Relaxed structures: amorphous Ge47Sb23S18Te12

A learned potential made each cell by melting and quenching, and DFT then relaxed it at 0 K.

A cell of the glass, with its volume free (Ge46S18Sb22Te12), relaxed in r2SCAN+rVV10:
98
Lattice="13.9399 0 0 0 13.9399 0 0 0 13.9399" pbc="T T T"
S 0.588 2.457 0.217
Te 12.916 12.931 0.21
Sb 8.236 5.992 0.649
S 0.273 8.1 0.611
Sb 3.395 10.735 0.663
Ge 11.974 8.479 0.776
Ge 10.897 6.268 0.996
Sb 8.711 12.407 1.033
Ge 7.341 8.424 1.205
Te 5.1 0.695 1.378
Ge 0.796 10.032 1.848
Sb 11.769 2.245 2.414
Sb 1.564 5.65 2.36
Ge 6.473 12.554 2.422
Ge 11.689 4.908 2.919
Ge 5.682 8.45 2.929
Ge 4.828 10.738 2.857
Sb 11.868 10.056 2.957
Te 8.96 9.551 3.24
Ge 3.899 6.759 3.352
Sb 1.825 13.056 3.367
Te 5.427 4.538 3.535
Sb 2.128 3.03 3.578
S 1.786 9.003 3.687
S 9.746 5.03 4.133
Ge 13.518 6.13 4.101
S 7.524 13.391 4.245
Sb 9.573 2.559 4.366
Sb 3.89 0.646 4.697
Sb 13.576 2.345 4.831
Ge 12.219 8.111 4.815
Sb 2.979 10.845 4.8
Ge 6.762 8.005 5.204
Ge 0.529 13.892 5.544
Ge 5.791 12.845 5.624
Sb 9.227 11.179 5.777
Ge 9.959 7.328 5.858
Te 4.141 7.522 5.949
Te 12.12 12.827 5.871
Ge 4.499 4.899 5.992
Ge 2.259 3.83 6.148
Ge 0.233 5.271 6.308
Sb 13.728 9.476 6.556
Te 6.598 10.36 6.594
Ge 11.121 2.321 6.711
Ge 8.49 0.488 6.883
Sb 2.665 13.771 7.206
Sb 6.671 4.311 7.407
Ge 12.115 4.483 7.421
S 9.923 9.339 7.372
S 6.314 0.03 7.535
Sb 1.212 7.314 7.724
S 10.733 6.192 7.812
S 9.161 2.595 8.069
Ge 11.708 0.071 8.397
Sb 2.557 2.421 8.423
S 9.581 12.971 8.392
Te 6.879 6.897 8.506
Ge 11.908 9.613 8.526
S 0.814 11.659 8.913
Sb 5.364 2.524 9.286
Te 3.574 9.459 9.394
Ge 12.548 11.871 9.543
Te 13.264 3.345 9.555
S 2.993 5.485 9.744
S 8.308 10.262 10.115
Ge 9.779 3.275 10.238
Ge 0.116 7.101 10.168
Ge 8.048 12.626 10.247
Ge 11.785 7.905 10.416
Ge 10.287 5.851 10.78
Ge 1.971 12.28 10.763
Ge 4.712 4.554 10.894
Ge 1.078 4.938 10.913
Ge 6.248 6.513 10.983
Ge 1.745 8.692 11.116
S 0.967 0.358 11.167
Sb 11.332 1.289 11.271
S 7.821 3.336 11.332
Sb 4.56 12.947 11.365
Ge 4.843 8.507 11.488
S 9.655 13.353 11.886
Ge 12.671 11.38 12.019
Ge 8.409 6.885 12.096
Ge 8.916 9.367 12.06
S 0.997 10.662 12.224
Ge 11.365 9.317 12.457
S 3.044 7.768 12.707
Ge 5.297 10.654 12.667
Te 11.839 4.921 12.872
Sb 7.488 0.296 13.176
Te 4.188 3.804 13.333
Ge 1.116 0.408 13.413
Ge 1.575 4.467 13.428
Ge 10.674 2.569 13.616
Ge 8.112 2.957 13.63
Ge 7.51 10.399 13.729
Ge 3.404 13.301 13.818

A cell of the glass, with its volume free (Ge48S18Sb24Te12), relaxed in r2SCAN+rVV10:
102
Lattice="14.0594 0 0 0 14.0594 0 0 0 14.0594" pbc="T T T"
Te 9.786 1.02 0.15
S 5.648 10.207 0.087
Ge 10.653 3.524 0.54
Ge 1.885 6.751 0.697
Ge 8.213 11.075 0.727
Sb 4.603 6.528 0.853
Sb 11.924 7.571 0.978
Ge 13.78 5.645 1.139
Ge 1.677 12.704 1.078
Sb 0.144 0.808 1.252
Ge 0.44 10.597 1.294
Sb 6.021 1.825 2.107
Ge 12.136 10.903 2.155
Ge 1.667 8.7 2.312
Sb 7.752 6.178 2.391
Sb 2.562 1.777 2.508
Sb 3.803 13.153 2.605
Sb 8.516 0.58 2.703
Ge 10.365 6.267 2.731
Ge 11.216 3.954 2.914
Te 4.034 9.78 3.051
S 11.431 12.954 3.102
Te 3.667 5.35 3.263
Sb 13.82 4.338 3.439
Te 8.521 10.366 3.449
Ge 13.435 13.803 3.543
Ge 10.992 9.794 4.092
S 0.383 8.507 4.187
S 0.341 11.928 4.359
Sb 9.76 2.476 4.542
Sb 5.468 3.229 4.546
Ge 7.868 4.392 4.45
Ge 11.115 7.423 4.729
Ge 2.486 12.48 4.814
Ge 13.427 6.593 4.949
Ge 1.552 1.739 5.03
Sb 6.337 7.765 5.039
S 6.26 13.159 5.122
S 13.388 1.219 5.227
Ge 3.581 10.429 5.671
Sb 3.454 7.735 5.813
Ge 6.527 1.128 6.06
S 2.599 0.152 6.283
Te 1.907 3.976 6.302
Ge 7.778 5.968 6.426
Sb 11.479 11.129 6.433
Ge 7.257 9.724 6.643
Ge 5.667 11.582 6.651
Ge 9.842 7.339 6.855
Ge 0.262 7.168 7.256
Ge 8.628 1.086 7.41
S 10.996 4.121 7.36
Ge 13.393 9.537 7.561
Ge 9.54 9.654 7.624
S 1.164 10.852 7.667
Ge 0.579 13.221 8.242
Ge 2.525 7.316 8.327
Ge 9.168 3.248 8.424
Sb 6.762 4.465 8.434
Ge 11.027 6.033 8.555
Te 6.099 8.261 8.588
Sb 2.889 2.633 8.689
Sb 6.129 1.437 8.761
Sb 10.652 0.003 8.898
Sb 6.399 12.698 9.006
S 13.297 6.062 9.069
Te 0.059 2.358 9.172
S 2.672 13.291 9.416
Ge 3.219 5.208 9.584
S 12.618 9.42 9.725
Sb 2.813 9.787 9.781
Ge 9.196 10.102 10.118
Te 10.315 2.316 10.592
Ge 5.166 11.088 10.62
Sb 8.827 12.673 10.571
Te 13.266 12.465 10.701
Ge 13.5 7.636 10.826
Ge 6.931 9.424 10.763
Sb 5.516 5.811 10.861
Te 9.707 6.036 10.901
S 1.719 5.056 11.339
Ge 2.289 0.21 11.419
S 3.647 1.999 11.42
Sb 13.834 1.036 11.64
Ge 1.249 11.02 11.706
S 3.494 8.277 11.776
Ge 1.572 7.252 12.295
Ge 11.539 7.295 12.344
Ge 10.359 9.472 12.273
Ge 7.454 1.141 12.486
Ge 5.123 12.009 12.845
Ge 2.554 3.415 12.975
Ge 6.534 8.324 12.993
Ge 2.718 12.488 12.994
Ge 4.821 4.48 13.152
S 0.122 9.74 13.225
Te 12.935 4.001 13.303
S 6.015 13.833 13.807
Ge 6.726 3.124 13.916
Sb 8.54 5.041 13.902
S 8.734 8.889 13.851
Te 11.012 11.539 13.862

A cell of the glass, with its volume free (Ge46S18Sb22Te12), relaxed in r2SCAN+rVV10:
98
Lattice="13.7702 0 0 0 13.7702 0 0 0 13.7702" pbc="T T T"
Te 11.129 4.154 0.172
Te 7.595 1.927 0.343
S 9.344 10.857 0.439
Sb 4.159 0.426 0.542
S 6.682 5.318 0.451
Sb 7.587 7.613 0.632
Ge 0.117 9.92 0.603
S 1.487 3.012 0.929
Sb 3.888 3.722 0.923
Sb 2.894 6.513 0.881
Ge 5.744 11.991 0.851
Sb 13.727 12.5 1.346
Ge 4.074 10.421 1.735
S 13.287 6.514 1.984
S 9.525 6.847 2.074
Sb 5.051 7.902 2.129
Sb 9.529 0.061 2.299
Ge 8.577 4.855 2.749
Ge 13.287 8.694 2.717
Ge 7.25 12.41 2.785
Ge 3.655 0.179 3.175
Te 12.69 2.274 3.216
Sb 1.899 11.815 3.448
Te 7.915 9.929 3.474
S 5.698 3.213 3.625
Te 11.259 11.959 3.69
Ge 10.423 3.422 3.931
Ge 1.742 8.99 3.918
Te 2.259 5.583 3.997
S 9.015 1.593 4.209
S 2.417 1.769 4.25
Ge 3.773 3.551 4.685
Ge 3.885 7.667 4.655
Sb 5.82 13.621 4.718
S 7.584 5.7 4.823
Sb 10.771 8.339 4.768
Sb 12.083 0.414 5.217
Sb 4.683 11.103 5.492
Ge 0.617 12.94 5.621
Ge 6.923 3.458 5.671
Ge 7.149 10.358 5.944
S 12.988 5.136 6.079
Ge 8.838 7.055 6.233
Ge 11.016 4.017 6.324
Ge 12.62 7.324 6.474
Sb 0.994 8.942 6.51
Ge 10.898 10.389 6.527
Sb 8.949 12.251 6.519
Ge 13.255 11.158 6.911
S 1.05 2.788 7.108
Te 4.567 4.241 7.069
Ge 1.9 0.653 7.214
Ge 3.278 7.342 7.485
Te 6.923 8.292 7.473
Ge 4.408 0.85 7.638
Ge 9.736 5.452 7.869
Te 4.732 11.948 8.178
Sb 11.173 2.004 8.281
S 7.959 4.093 8.422
S 10.588 9.432 8.671
S 1.366 5.886 8.879
Ge 12.249 7.873 8.892
Ge 1.025 3.632 9.207
Ge 2.464 10.554 9.168
Ge 8.959 12.372 9.175
S 3.928 8.718 9.253
Ge 12.964 11.571 9.346
Ge 6.121 5.269 9.564
Ge 11.225 13.315 9.604
Te 0.868 13.736 9.639
Te 7.46 0.622 9.967
Ge 3.556 0.774 9.997
Ge 9.175 2.749 9.976
Ge 12.449 3.597 9.991
Sb 10.995 5.876 10.181
Sb 0.184 9.11 10.65
Sb 8.224 10.334 10.757
Ge 2.457 2.712 11.017
Ge 1.481 6.802 11.002
Te 7.713 6.98 10.977
S 6.036 3.447 11.093
S 4.555 13.033 11.367
Ge 2.632 11.718 11.594
Ge 4.102 4.171 12.058
Ge 3.686 6.569 12.068
Sb 5.419 8.483 12.103
Ge 12.321 2.495 12.231
Ge 10.531 10.715 12.215
Sb 11.236 13.728 12.264
Ge 8.527 0.203 12.413
S 0.383 5.359 12.353
Sb 8.205 4.265 12.489
Ge 12.268 8.945 12.728
Ge 0.961 1.915 12.807
Ge 7.611 11.75 12.972
Ge 1.72 13.343 13.31
Sb 2.694 9.7 13.353
Ge 12.518 6.46 13.61

A cell of the glass, with its volume free (Ge48S18Sb24Te12), relaxed in r2SCAN+rVV10:
102
Lattice="13.9556 0 0 0 13.9556 0 0 0 13.9556" pbc="T T T"
S 2.881 8.841 0.056
S 8.498 6.491 0.179
Sb 9.78 2.294 0.632
Sb 5.92 10.101 0.708
Sb 2.179 11.44 0.733
Sb 10.541 5.205 0.834
Ge 11.517 11.752 0.851
Te 5.714 0.215 0.977
Ge 1.953 0.256 1.087
S 13.717 1.009 1.083
Ge 9.349 13.111 1.239
S 5.98 3.896 1.399
S 13.724 5.159 1.738
Sb 2.193 5.309 1.719
Ge 2.27 7.996 2.102
Ge 8.07 10.939 2.058
S 0.105 8.757 2.237
Ge 7.889 3.181 2.363
Ge 7.472 6.763 2.385
Sb 9.609 8.74 2.44
Ge 12.657 6.974 2.736
Sb 4.177 11.579 2.813
Te 3.172 1.733 2.897
Sb 13.029 11.643 3.043
Ge 13.129 1.381 3.227
S 8.678 5.002 3.427
S 11.684 3.083 3.578
Te 4.317 8.838 3.602
S 11.773 13.679 3.809
Te 7.652 1.157 4
Ge 11.126 10.126 4.281
S 4.521 5.065 4.438
Ge 2.274 5.228 4.361
Ge 1.209 1.525 4.566
Ge 7.556 10.849 4.554
S 9.637 11.71 4.986
Ge 13.296 6.763 5.196
S 1.593 7.305 5.188
Te 1.959 11.177 5.268
Sb 10.535 1.97 5.531
Te 7.546 8.408 5.588
Ge 1.186 3.6 5.832
S 4.773 13.565 5.827
Ge 5.972 1.555 6.011
Ge 1.297 13.622 6.24
Ge 4.781 3.8 6.305
Ge 5.968 11.73 6.408
Sb 12.059 8.746 6.561
Ge 13.17 4.815 6.68
S 12.689 1.642 6.756
Te 7.106 4.902 6.915
Ge 3.906 10.334 6.871
Sb 10.499 4.483 6.961
Sb 3.691 7.641 7.076
Sb 12.742 13.161 7.065
Ge 9.4 9.086 7.383
Ge 2.602 3.586 7.92
Sb 0.264 10.204 8.049
Ge 7.046 1.41 8.25
Sb 9.448 11.85 8.184
Te 2.484 0.858 8.347
Ge 1.498 7.834 8.607
S 3.043 11.357 8.778
Ge 6.843 11.716 8.813
Ge 9.373 0.733 8.883
Sb 0.459 5.335 9.008
S 9.304 7.585 9.095
Ge 10.523 2.922 9.195
Ge 6.723 3.658 9.198
Sb 11.742 7.145 9.162
Te 5.911 7.565 9.152
Sb 13.816 13.628 9.71
Sb 13.141 2.539 9.796
Ge 4.324 3.987 9.859
Ge 12.61 9.481 10.104
Sb 5.824 13.854 10.057
Ge 6.021 9.909 10.342
Ge 10.666 10.926 10.354
Ge 3.624 10.298 10.718
Sb 8.749 4.396 10.79
Ge 4.122 6.37 10.784
Ge 2.322 8.162 10.893
Ge 8.274 0.33 11.108
S 11.631 12.88 11.181
Ge 3.909 2.811 12.053
Ge 7.302 6.542 12.055
Te 2.449 0.58 12.223
Ge 9.302 10.267 12.243
Te 11.822 5.605 12.258
Ge 7.209 9.054 12.338
Te 1.733 4.307 12.44
Ge 13.476 9.607 12.363
Ge 8.141 2.396 12.469
Ge 3.701 12.112 12.475
Sb 13.065 3.1 12.639
S 5.177 6.023 12.776
Ge 8.56 12.549 12.849
Sb 13.397 12.212 12.929
Ge 1.04 7.723 12.992
Ge 6.085 12.292 13.181
Ge 5.918 2.478 13.583
Sb 11.118 9.269 13.918

A cell of the glass, with its volume free (Ge46S18Sb22Te12), relaxed in r2SCAN+rVV10:
98
Lattice="13.7542 0 0 0 13.7542 0 0 0 13.7542" pbc="T T T"
Ge 2.895 0.28 0.272
Sb 13.732 9.724 0.502
Ge 3.247 3.924 0.93
Ge 0.861 3.267 1.013
Ge 8.67 11.16 1.005
Sb 12.622 13.225 1.145
Sb 4.936 1.784 1.239
S 4.699 7.757 1.35
Ge 1.009 0.921 1.772
Te 7.176 4.331 1.838
Te 11.27 9.197 1.821
Ge 10.576 1.099 1.859
Ge 3.496 6.033 2.183
Sb 10.693 5.291 2.272
Te 8.283 13.662 2.335
Ge 1.972 9.351 2.479
Ge 13.246 4.551 2.675
S 4.382 12.098 2.883
S 7.99 7.895 2.972
Sb 1.028 6.78 3.058
Ge 7.5 10.098 3.186
Ge 5.439 5.411 3.495
Ge 10.44 2.898 3.571
Sb 4.726 0.66 3.917
Te 0.88 11.163 4.12
Sb 1.837 0.937 4.3
Ge 5.284 10.641 4.344
Ge 7.968 3.142 4.447
Sb 11.781 10.385 4.411
S 11.49 12.825 4.369
Ge 7.039 6.827 4.675
Sb 12.838 2.952 4.821
Te 4.979 3.548 5.24
Ge 9.293 13.019 5.201
Ge 2.199 3.505 5.334
Te 3.673 8.79 5.284
S 8.542 5.268 5.376
Te 8.919 10.343 5.457
Te 1.491 6.131 5.809
Sb 10.72 7.306 6.089
Te 6.062 11.973 6.58
Ge 0.824 10.679 6.741
S 8.805 2.199 6.925
Sb 12.231 4.898 6.891
Ge 6.566 7.786 6.894
S 0.177 12.885 7.095
Sb 12.566 9.04 7.633
Ge 2.012 2.786 7.746
Ge 10.098 12.958 7.677
S 5.449 1.535 7.787
Ge 3.07 10.075 7.817
Ge 3.815 12.454 7.915
Ge 1.95 0.297 8.011
Ge 5.486 5.6 8.009
Ge 8.837 7.622 8.033
Ge 10.003 3.76 8.062
Ge 5.635 9.716 8.264
Sb 11.937 1.005 8.45
Ge 4.261 3.279 8.699
Ge 7.501 1.646 8.771
Ge 10.966 10.851 8.8
Sb 8.026 5.305 8.981
S 8.255 13.265 9.058
Te 1.648 6.126 9.331
Sb 0.027 3.829 9.407
S 5 7.16 9.639
Ge 9.286 9.329 9.797
S 10.524 2.511 9.888
S 11.599 6.062 10.035
S 2.3 9.568 9.991
S 4.645 12.375 10.045
Ge 7.104 10.33 10.29
Ge 1.443 13.569 10.347
Sb 13.373 7.778 10.443
S 12.477 11.207 10.474
Ge 12.791 13.423 10.575
Ge 2.682 11.584 10.931
Ge 6.844 2.673 11.114
Ge 4.341 2.762 11.106
Ge 7.833 12.321 11.719
Sb 7.674 5.214 11.83
Ge 5.222 6.514 11.812
Ge 2.372 1.406 11.891
Ge 10.252 6.342 11.911
Sb 3.174 4.877 12.182
Ge 0.374 2.908 12.296
Sb 10.302 9.037 12.295
Ge 6.374 9.514 12.55
Ge 12.537 0.922 12.633
S 9.886 11.857 12.604
Sb 7.508 0.942 12.961
Ge 4.152 8.45 12.975
Sb 10.193 2.082 13.146
Sb 11.593 4.639 13.371
Te 0.394 6.973 13.387
S 8.209 8.545 13.514
Te 3.057 11.407 13.513
S 6.55 11.547 13.675

A cell of the glass, with its volume free (Ge48S18Sb24Te12), relaxed in r2SCAN+rVV10:
102
Lattice="14.2112 0 0 0 14.2112 0 0 0 14.2112" pbc="T T T"
Ge 2.1 8.375 0.06
Ge 2.542 1.082 0.293
Ge 0.017 0.796 0.399
Ge 0.325 6.713 0.405
Sb 6.11 9.239 0.451
Ge 6.217 13.793 0.527
Te 11.274 0.07 0.748
Ge 8.154 7.471 0.694
Sb 4.955 5.081 0.803
Te 9.792 10.649 0.879
Ge 12.341 11.523 0.957
S 9.029 3.912 1.054
Ge 1.147 4.623 1.478
Ge 12.414 7.523 1.479
Sb 13.203 3.049 1.61
Sb 6.115 2.085 1.698
Ge 2.806 11.968 2.013
Ge 2.541 9.562 2.173
S 12.963 9.521 2.424
Te 6.84 12.247 2.538
Te 3.604 1.326 2.78
Ge 4.733 8.675 2.759
Te 0.568 13.049 2.793
S 8.171 6.966 2.918
Ge 9.45 5.104 2.964
Te 11.888 5.865 3.414
Sb 4.898 6.047 3.548
Sb 2.024 5.483 3.895
S 10.129 0.558 4.03
Sb 4.454 12.71 3.953
Sb 11.616 12.755 4.154
Ge 6.961 2.253 4.264
Sb 1.364 8.618 4.361
Ge 13.326 10.107 4.702
S 13.887 2.591 4.837
S 5.095 9.947 4.762
Ge 8.845 3.707 4.912
S 5.12 3.326 5.061
Sb 1.464 13.707 5.519
Sb 6.995 14.187 5.635
Ge 1.605 3.437 5.703
Ge 10.41 2.025 5.75
Te 9.675 11.298 5.798
S 12.347 8.401 5.985
Ge 3.185 9.668 6.048
Ge 13.131 13.489 6.215
Ge 12.687 1.665 6.518
Sb 7.784 5.558 6.491
Ge 4.915 0.815 7.11
Ge 5.347 4.442 7.124
S 11.504 4.869 7.101
Te 7.778 8.662 7.082
Ge 2.401 11.746 7.183
Ge 8.856 0.945 7.308
S 0.973 5.104 7.278
Ge 11.426 9.909 7.303
Sb 2.417 1.73 7.628
S 4.014 8.239 7.774
S 6.055 11.379 7.948
Ge 9.576 12.918 7.901
Ge 12.833 11.823 7.974
Ge 4.324 12.924 8.226
Ge 9.695 5.157 8.426
Ge 2.903 4.409 8.532
S 13.274 2.21 8.569
Ge 5.814 2.502 8.608
Ge 13.169 4.556 8.742
Ge 9.691 8.846 8.822
Ge 0.759 11.208 9.008
Ge 6.037 9.163 9.094
Ge 7.757 12.125 9.334
Ge 7.927 1.679 9.436
S 11.304 12.751 9.353
S 10.219 6.916 9.8
Ge 2.961 8.319 9.91
Sb 0.357 8.807 10.201
Te 6.105 5.961 10.262
Sb 9.624 3.382 10.565
Te 0.879 13.251 10.645
Sb 4.206 2.302 10.739
Ge 6.973 13.97 10.731
Sb 4.304 13.602 10.809
Te 8.619 10.175 10.85
S 3.761 10.097 11.081
Ge 3.829 6.503 11.445
Sb 1.933 4.539 11.593
Ge 7.406 4.303 11.845
Te 13.551 1.771 12.042
Sb 13.751 6.131 12.187
Ge 11.745 13.882 12.244
Ge 1.737 9.919 12.294
S 6.069 2.56 12.413
Sb 8.083 13.028 12.944
Sb 9.586 1.22 12.997
S 12.993 10.741 13.072
Ge 0.718 12.067 13.076
Sb 12.148 3.945 13.26
Ge 4.317 7.383 13.736
Sb 10.503 8.286 13.856
Sb 3.762 12.929 13.91
Ge 2.792 3.608 14.089
Ge 7.543 5.23 14.153
